Relaxed point defects in TaHfC2 (R-3m)

Each is one defect in a periodic cell, named by the atoms that it adds and removes. Nearby atoms may have rearranged, and its site needn't be the most stable one. Unless it was free, the lattice is the bulk crystal's, which may come from another functional.

One Hf vacancy (C30Hf14Ta15), relaxed in r2SCAN:
59
Lattice="-4.8129 8.3361 0 8.0215 -0.9262 -5.2597 -8.0215 -0.9262 -5.2597" pbc="T T T"
C -4.813 4.631 -9.252
C -1.611 -0.923 -9.243
C -3.212 1.844 -9.246
Hf -3.218 -0.008 -7.86
Hf 0.005 0.004 -7.886
Hf 3.222 0.011 -7.866
Hf -4.817 2.774 -7.893
Hf -1.595 2.787 -7.919
Hf -6.428 5.555 -7.889
Hf -3.197 5.559 -7.89
C -4.815 0.926 -6.517
C -1.601 0.934 -6.533
C 1.604 0.937 -6.529
C 4.813 0.926 -6.518
C -6.428 3.696 -6.534
C -3.202 3.701 -6.536
C 0.015 3.714 -6.543
C 3.213 3.666 -6.47
C -8.034 6.478 -6.525
C -4.812 6.484 -6.527
C -1.594 6.478 -6.527
C 1.575 6.508 -6.467
Ta 6.393 1.83 -5.268
Ta -6.417 1.852 -5.26
Ta -3.184 1.875 -5.252
Ta 0.025 1.879 -5.286
Ta -8.056 4.625 -5.291
Ta -1.571 4.638 -5.288
Ta 1.657 4.662 -5.319
Ta -4.779 -0.921 -5.228
Ta 3.184 1.826 -5.234
Ta -4.808 4.679 -5.217
Ta -6.36 7.393 -5.203
Ta -3.261 7.379 -5.201
Ta -0.034 7.403 -5.231
C -6.447 5.536 -4.058
C -3.179 5.533 -4.052
C -6.406 0.009 -3.986
C -3.193 0.002 -3.987
C -0.004 0.039 -4.049
C 3.193 -0.009 -3.976
C -8.019 2.779 -4.002
C -4.811 2.787 -3.996
C -1.604 2.779 -4.001
C 1.605 2.768 -3.99
C -9.613 5.563 -3.994
C -0.011 5.563 -3.992
Hf -0.013 3.694 -2.653
Hf -6.377 3.762 -2.651
Hf -1.573 0.884 -2.624
Hf 1.564 0.869 -2.609
Hf -3.239 3.747 -2.636
Hf -7.939 6.492 -2.634
Hf -1.687 6.475 -2.625
C -0.002 1.844 -1.263
C -1.62 4.629 -1.273
C -3.179 7.431 -1.201
Ta -3.265 5.574 -0.057
Ta -4.817 8.288 -0.043
